Relaxed surfaces of Te10Sr12BiAs3Ca4 (Pm)

Miller indices refer to the conventional cell with roughly a = 8.3 Å, b = 4.8 Å, c = 27.1 Å, beta = 95.8°. A slab's termination, or an adsorbate's site, needn't be the most stable one. Unless it was free, the lattice is the bulk crystal's, which may come from another functional.

A (115) slab (12 As, 4 Bi, 16 Ca, 48 Sr and 40 Te atoms), relaxed in r2SCAN+rVV10 with the first 38 atoms held:
120
Lattice="9.5501 0 0 0.0171 34.8051 0 0 0 28.3907" pbc="T T F"
Sr 4.774 9.669 11.88
Sr 9.548 9.671 11.881
Te 2.387 12.022 12.024
Te 7.16 12.018 12.02
Sr 4.774 14.344 12.143
Sr 9.548 14.353 12.15
As 2.372 16.682 12.265
As 7.175 16.671 12.277
Bi 4.8 20.741 13.836
As 9.54 20.695 13.772
Sr 2.348 23.114 13.949
Sr 7.242 23.09 14.018
Te 4.781 25.433 14.1
Te 0.024 25.465 14.14
Ca 2.284 19.088 14.169
Sr 7.162 27.782 14.236
Ca 7.278 19.037 14.291
Sr 2.419 27.795 14.271
Te 4.794 30.146 14.404
Te 9.562 30.131 14.387
Sr 2.398 32.475 14.523
Sr 7.183 32.479 14.534
Te 0 0.025 14.674
Te 4.772 0.021 14.668
Sr 2.388 2.363 14.807
Sr 7.16 2.361 14.803
Te 4.775 4.713 14.949
Te 9.547 4.712 14.946
Ca 2.404 15.574 14.944
Ca 7.142 15.594 14.933
Sr 2.387 7.05 15.08
Sr 7.161 7.052 15.081
Te 4.772 9.399 15.22
Te 9.55 9.402 15.225
Sr 2.386 11.725 15.343
Sr 7.161 11.734 15.35
As 4.787 14.052 15.477
As 9.535 14.063 15.466
Te 9.556 30.956 7.584
Te 4.769 0.478 7.918
Te 9.548 0.779 8.017
Sr 2.156 33.199 7.991
Sr 7.417 33.208 7.989
Sr 2.427 2.947 8.271
Sr 7.117 2.946 8.271
Te 4.773 5.263 8.256
Te 9.548 5.252 8.254
Sr 2.374 7.579 8.536
Sr 7.172 7.579 8.536
Te 4.772 9.912 8.519
Te 9.549 9.921 8.521
Ca 7.175 20.805 8.487
Ca 2.368 20.973 8.605
Sr 7.16 12.248 8.783
Sr 2.387 12.251 8.784
Te 4.772 14.607 8.786
Te 9.55 14.603 8.778
As 4.743 19.321 9.04
Sr 2.385 16.947 9.057
Sr 7.163 16.898 9.073
As 0.028 19.312 9.062
Bi 7.196 23.458 10.185
As 2.369 23.284 10.514
Sr 4.684 25.644 10.797
Sr 0.118 25.665 10.792
Sr 9.536 30.261 10.799
Te 2.426 28.017 10.913
Te 7.146 27.952 10.911
Ca 4.745 21.78 10.955
Ca 0.038 21.736 11.069
Sr 4.817 30.212 11.2
Te 2.446 32.681 11.175
Te 7.135 32.697 11.179
Sr 4.768 0.237 11.318
Sr 0.002 0.249 11.366
Te 2.395 2.616 11.5
Te 7.151 2.613 11.499
Sr 4.774 4.973 11.622
Sr 9.547 4.964 11.605
Ca 4.789 18.245 11.744
Ca 9.532 18.264 11.737
Te 2.384 7.319 11.779
Te 7.162 7.319 11.779
As 7.197 17.978 17.011
Sr 9.528 20.636 16.978
Bi 2.343 18.112 17.11
Te 2.375 22.879 17.302
Te 7.205 22.904 17.341
Sr 4.774 25.22 17.344
Sr 0.032 25.254 17.385
Ca 9.46 16.331 17.501
Ca 4.859 16.36 17.472
Sr 4.841 20.538 17.47
Te 2.414 27.586 17.642
Te 7.167 27.572 17.621
Sr 9.56 29.914 17.612
Sr 4.797 29.917 17.653
Te 2.406 32.266 17.891
Te 7.177 32.27 17.899
Sr 0.019 34.594 17.921
Sr 4.79 34.596 17.91
Ca 4.789 12.848 18.079
Ca 0.015 12.853 18.132
Te 2.387 2.129 18.169
Te 7.164 2.127 18.166
Sr 4.777 4.459 18.188
Sr 9.551 4.46 18.186
Te 2.391 6.775 18.451
Te 7.165 6.775 18.451
Sr 0.005 9.108 18.491
Sr 4.781 9.108 18.486
As 2.4 11.336 18.669
As 7.174 11.337 18.675
As 4.813 15.043 20.128
Sr 6.954 17.445 20.236
Sr 2.712 17.401 20.407
Bi 0.022 15.241 20.549
Te 4.84 19.684 20.645
Ca 2.529 13.383 20.69
Ca 7.07 13.378 20.711

A (115) slab (12 As, 4 Bi, 16 Ca, 48 Sr and 40 Te atoms), relaxed in r2SCAN+rVV10 with the first 34 atoms held:
120
Lattice="9.5501 0 0 0.0171 34.8051 0 0 0 28.218" pbc="T T F"
Sr 4.774 14.344 11.856
Sr 9.548 14.353 11.864
As 2.372 16.682 11.979
As 7.175 16.671 11.99
Bi 4.8 20.741 13.549
As 9.54 20.695 13.485
Sr 2.348 23.114 13.662
Sr 7.242 23.09 13.732
Te 4.781 25.433 13.814
Ca 2.284 19.088 13.882
Te 0.024 25.465 13.853
Sr 7.162 27.782 13.949
Ca 7.278 19.037 14.004
Sr 2.419 27.795 13.984
Te 4.794 30.146 14.118
Te 9.562 30.131 14.1
Sr 2.398 32.475 14.237
Sr 7.183 32.479 14.248
Te 0 0.025 14.388
Te 4.772 0.021 14.382
Sr 2.388 2.363 14.52
Sr 7.16 2.361 14.516
Ca 7.142 15.594 14.647
Te 4.775 4.713 14.662
Te 9.547 4.712 14.659
Ca 2.404 15.574 14.658
Sr 2.387 7.05 14.793
Sr 7.161 7.052 14.794
Te 4.772 9.399 14.933
Te 9.55 9.402 14.938
Sr 2.386 11.725 15.057
Sr 7.161 11.734 15.064
As 4.787 14.052 15.19
As 9.535 14.063 15.179
Te 4.771 0.847 7.589
Te 9.547 5.175 7.908
Sr 2.626 3.093 7.98
Sr 6.919 3.09 7.98
Te 4.774 5.472 8.005
Te 4.773 9.951 8.241
Te 9.549 9.964 8.244
Ca 7.175 20.818 8.206
Sr 2.341 7.64 8.261
Sr 7.206 7.64 8.261
Ca 2.368 20.984 8.329
Sr 2.397 12.277 8.524
Sr 7.151 12.275 8.524
Te 4.773 14.633 8.507
Te 9.55 14.618 8.496
Sr 7.168 16.914 8.788
Sr 2.381 16.962 8.774
As 0.027 19.326 8.78
As 4.744 19.335 8.762
Bi 7.193 23.473 9.909
As 2.375 23.292 10.242
Sr 0.116 25.685 10.541
Sr 4.687 25.684 10.507
Te 2.411 28.048 10.596
Te 7.165 27.989 10.602
Ca 4.748 21.793 10.669
Sr 4.767 0.135 10.794
Ca 0.037 21.751 10.789
Sr 4.813 30.335 10.861
Sr 9.539 30.305 10.858
Te 2.375 32.638 10.893
Te 7.203 32.657 10.899
Sr 0.004 0.081 11.185
Te 2.342 2.565 11.165
Te 7.205 2.563 11.164
Sr 9.547 4.921 11.309
Sr 4.774 4.933 11.358
Te 2.377 7.303 11.487
Te 7.17 7.303 11.487
Ca 4.788 18.238 11.454
Ca 9.533 18.267 11.451
Sr 4.774 9.652 11.596
Sr 9.548 9.662 11.613
Te 2.388 12.012 11.765
Te 7.159 12.008 11.763
As 7.155 17.989 16.7
Bi 2.406 18.064 16.766
Sr 9.509 20.473 16.811
Sr 4.852 20.439 16.964
Te 2.452 22.83 17.032
Sr 4.776 25.346 17.021
Te 7.135 22.858 17.08
Ca 4.877 16.305 17.193
Ca 9.452 16.361 17.237
Te 2.429 27.616 17.332
Te 7.153 27.6 17.313
Sr 9.56 29.93 17.349
Sr 4.796 29.958 17.361
Sr 0.032 25.285 17.467
Te 2.394 32.278 17.615
Te 7.188 32.281 17.622
Sr 0.018 34.61 17.638
Sr 4.789 34.609 17.607
Ca 4.773 12.888 17.817
Te 2.384 2.15 17.883
Te 7.164 2.148 17.881
Sr 4.774 4.474 17.91
Sr 9.548 4.477 17.901
Ca 9.552 12.878 17.867
Te 2.387 6.8 18.16
Te 7.161 6.801 18.161
Sr 4.775 9.142 18.207
Sr 9.549 9.138 18.215
As 2.401 11.381 18.402
As 7.148 11.384 18.405
As 4.785 15.215 19.882
Sr 7.05 17.68 19.95
Sr 2.522 17.63 20.093
Bi 9.542 15.265 20.239
Te 9.553 19.798 20.15
Sr 2.147 22.201 20.19
Sr 7.448 22.23 20.259
Ca 2.518 13.499 20.395
Ca 7.033 13.491 20.415
Te 4.802 20.147 20.368
Te 0.042 24.473 20.653

A (10-3) slab (12 As, 4 Bi, 16 Ca, 48 Sr and 40 Te atoms), relaxed in r2SCAN+rVV10 with the first 36 atoms held:
120
Lattice="9.5499 0 0 0 34.8247 0 0 0 28.1933" pbc="T T F"
As 2.387 12.914 12.857
As 7.162 12.914 12.857
Sr 0 15.229 12.992
Sr 4.775 15.229 12.992
Te 2.387 17.565 13.122
Te 7.162 17.565 13.122
Sr 0 19.912 13.266
Sr 4.775 19.912 13.266
Ca 0 11.369 13.419
Ca 4.775 11.369 13.419
Te 2.387 22.252 13.399
Te 7.162 22.252 13.399
Sr 0 24.603 13.544
Sr 4.775 24.603 13.544
Te 2.387 26.943 13.679
Te 7.162 26.943 13.679
Sr 0 29.297 13.821
Sr 4.775 29.297 13.821
Te 2.387 31.64 13.961
Te 7.162 31.64 13.961
Sr 0 34.004 14.097
Sr 4.775 34.004 14.097
Te 2.387 1.519 14.243
Te 7.162 1.519 14.243
Ca 0 7.795 14.204
Ca 4.775 7.795 14.204
Sr 0 3.889 14.335
Sr 4.775 3.889 14.335
As 2.387 6.276 14.553
As 7.162 6.276 14.553
As 0 10.274 16.081
As 4.775 10.274 16.081
Sr 2.387 12.616 16.198
Sr 7.162 12.616 16.198
Te 0 14.937 16.319
Te 4.775 14.937 16.319
Ca 0 13.44 7.707
Ca 4.775 13.417 7.715
Sr 0 5.253 7.83
Te 2.375 7.189 7.768
Te 7.175 7.189 7.768
Sr 4.775 9.385 7.952
Sr 0 9.486 7.955
As 2.384 11.851 8.1
As 7.166 11.851 8.1
As 0 15.614 9.654
As 4.775 15.611 9.65
Sr 2.388 17.833 9.847
Sr 7.162 17.833 9.847
Te 0 20.185 9.887
Te 4.775 20.185 9.888
Ca 2.388 14.114 10.202
Ca 7.162 14.114 10.202
Sr 2.388 22.48 10.163
Sr 7.162 22.48 10.163
Te 0 24.839 10.171
Te 4.775 24.838 10.161
Sr 2.389 27.139 10.443
Sr 7.161 27.139 10.443
Te 0 29.507 10.435
Te 4.775 29.51 10.465
Sr 2.377 31.808 10.714
Sr 7.172 31.808 10.714
Te 4.775 34.148 10.709
Te 0 34.195 10.715
Te 0 4.009 10.83
Ca 2.374 10.708 10.766
Ca 7.176 10.708 10.766
Sr 2.439 1.645 11.013
Sr 7.111 1.645 11.013
Te 4.775 3.995 11.026
Sr 2.465 6.451 11.106
Sr 7.085 6.451 11.106
Bi 0 8.85 11.331
Bi 4.775 8.896 11.33
Sr 2.386 17.299 16.465
Sr 7.164 17.299 16.465
Ca 2.386 8.73 16.565
Ca 7.164 8.73 16.565
Te 0 19.645 16.561
Te 4.775 19.641 16.566
Sr 2.396 22 16.746
Sr 7.154 22 16.746
Te 0 24.333 16.845
Te 4.775 24.376 16.825
Sr 2.318 26.712 17.098
Sr 7.232 26.712 17.098
Te 0 29.126 17.144
Sr 2.329 31.448 17.173
Sr 7.221 31.448 17.173
Ca 2.397 5.288 17.264
Ca 7.153 5.288 17.264
Te 4.775 29.132 17.298
Te 0 33.736 17.47
Te 4.775 33.678 17.471
Sr 2.399 1.209 17.556
Sr 7.151 1.209 17.556
Bi 0 3.526 18.015
Bi 4.775 3.522 18.074
As 2.388 7.685 19.263
As 7.162 7.685 19.263
Sr 0 10.088 19.258
Sr 4.775 10.088 19.256
Te 2.388 12.37 19.567
Te 7.162 12.37 19.567
Sr 0 14.735 19.558
Sr 4.775 14.734 19.558
Ca 0 6.157 19.814
Ca 4.775 6.164 19.838
Te 2.389 17.038 19.828
Te 7.161 17.038 19.828
Sr 0 19.386 19.806
Sr 4.775 19.388 19.812
Te 2.374 21.674 20.088
Te 7.176 21.674 20.088
Sr 4.775 23.972 20.073
Sr 0 24.055 20.116
Te 2.399 26.253 20.399
Te 7.151 26.253 20.399
Sr 4.775 28.176 20.37

A (001) slab (3 As, 1 Bi, 4 Ca, 12 Sr and 10 Te atoms), relaxed in r2SCAN+rVV10 with the first 18 atoms held:
30
Lattice="4.775 0 0 0 8.2707 0 0 0 40.1146" pbc="T T F"
Te 0 2.765 12.617
Te 2.387 6.879 12.567
Sr 2.387 4.152 14.502
Sr 0 8.25 14.47
Te 2.387 1.372 16.384
Te 0 5.516 16.406
Sr 0 2.749 18.285
Sr 2.387 6.896 18.294
Te 0 0 20.202
Te 2.387 4.132 20.195
Sr 2.387 1.378 22.095
Sr 0 5.51 22.091
Te 0 2.757 24.004
Te 2.387 6.889 24.001
Sr 2.387 4.133 25.898
Sr 0 8.27 25.895
Te 2.387 1.375 27.802
Te 0 5.514 27.808
Ca 2.387 6.679 7.652
Ca 0 2.934 7.772
Bi 0 0.001 8.596
As 2.387 4.109 8.796
Sr 2.387 1.418 10.682
Sr 0 5.476 10.696
Sr 0 2.754 29.696
Sr 2.387 6.892 29.698
As 2.387 4.133 31.594
As 0 8.27 31.595
Ca 2.387 1.377 32.435
Ca 0 5.511 32.433

A (10-2) slab (12 As, 4 Bi, 16 Ca, 48 Sr and 40 Te atoms), relaxed in r2SCAN+rVV10 with the first 54 atoms held:
120
Lattice="9.5499 0 0 0 30.2656 0 0 0 30.1204" pbc="T T F"
Ca 2.387 11.79 12.052
Ca 7.162 11.79 12.052
Te 2.387 23.714 12.098
Te 7.162 23.714 12.098
Sr 0 21.399 12.462
Sr 4.775 21.399 12.462
Te 2.387 19.074 12.818
Te 7.162 19.074 12.818
Bi 0 10.143 12.923
Bi 4.775 10.143 12.923
Sr 0 16.763 13.184
Sr 4.775 16.763 13.184
Sr 2.387 7.764 13.323
Sr 7.162 7.764 13.323
As 2.387 14.473 13.541
As 7.162 14.473 13.541
Te 0 5.461 13.62
Te 4.775 5.461 13.62
Sr 2.387 3.15 13.995
Sr 7.162 3.15 13.995
Te 0 0.833 14.34
Te 4.775 0.833 14.34
Ca 0 13.081 14.418
Ca 4.775 13.081 14.418
Sr 2.387 28.789 14.707
Sr 7.162 28.789 14.707
Te 0 26.465 15.06
Te 4.775 26.465 15.06
Sr 2.387 24.151 15.423
Sr 7.162 24.151 15.423
Te 0 21.824 15.779
Te 4.775 21.824 15.779
Ca 0 9.754 15.94
Ca 4.775 9.754 15.94
Sr 2.387 19.511 16.14
Sr 7.162 19.511 16.14
Te 0 17.181 16.498
Te 4.775 17.181 16.498
As 2.387 8.343 16.602
As 7.162 8.343 16.602
Sr 0 5.964 16.893
Sr 4.775 5.964 16.893
Sr 2.387 14.887 16.87
Sr 7.162 14.887 16.87
Te 2.387 3.628 17.304
Te 7.162 3.628 17.304
As 0 12.574 17.25
As 4.775 12.574 17.25
Sr 0 1.31 17.656
Sr 4.775 1.31 17.656
Te 2.387 29.237 18.023
Te 7.162 29.237 18.023
Ca 2.387 11.206 18.056
Ca 7.162 11.206 18.056
Te 0 29.812 7.647
Sr 2.144 27.597 8.239
Sr 7.406 27.597 8.239
Te 4.775 25.542 8.349
Ca 0 13.668 8.463
Ca 4.775 13.671 8.461
Te 0 25.243 8.47
Sr 2.425 23.087 8.914
Sr 7.125 23.087 8.914
Te 0 20.833 9.127
Te 4.775 20.82 9.117
As 2.389 12.215 9.184
As 7.161 12.215 9.184
Sr 0 9.778 9.585
Sr 4.775 9.777 9.585
Sr 2.375 18.507 9.576
Sr 7.175 18.507 9.576
As 0 16.288 9.829
As 4.775 16.295 9.827
Te 2.383 7.448 9.895
Te 7.167 7.448 9.895
Sr 0 5.111 10.373
Sr 4.775 5.14 10.379
Te 2.416 2.81 10.663
Te 7.134 2.81 10.663
Ca 2.39 14.954 10.693
Ca 7.16 14.954 10.693
Sr 0 0.492 10.773
Sr 4.775 0.576 11.143
Te 2.433 28.387 11.378
Te 7.117 28.387 11.378
Sr 4.775 26.036 11.712
Sr 0 26.034 11.763
Sr 0 26.92 18.404
Sr 4.775 26.925 18.355
Te 2.345 24.572 18.739
Te 7.205 24.572 18.739
Sr 0 22.146 18.962
Sr 4.775 22.219 19.32
Ca 2.385 7.973 19.459
Ca 7.165 7.973 19.459
Te 2.357 19.921 19.455
Te 7.193 19.921 19.455
Sr 0 17.625 19.717
Sr 4.775 17.657 19.724
Te 2.393 15.339 20.205
Te 7.157 15.339 20.205
Sr 0 13.055 20.413
Sr 4.775 13.054 20.412
Sr 2.4 4.053 20.589
Sr 7.15 4.053 20.589
Bi 0 6.412 20.596
Bi 4.775 6.424 20.597
As 2.386 10.731 20.91
As 7.164 10.731 20.91
Te 0 1.773 21.005
Te 4.775 1.757 20.994
Sr 2.348 29.79 21.215
Sr 7.202 29.79 21.215
Te 4.775 27.649 21.662
Ca 0 9.351 21.79
Ca 4.775 9.356 21.789
Te 0 27.347 21.778
Sr 2.631 25.302 21.89
Sr 6.919 25.302 21.89
Te 4.775 23.086 22.465
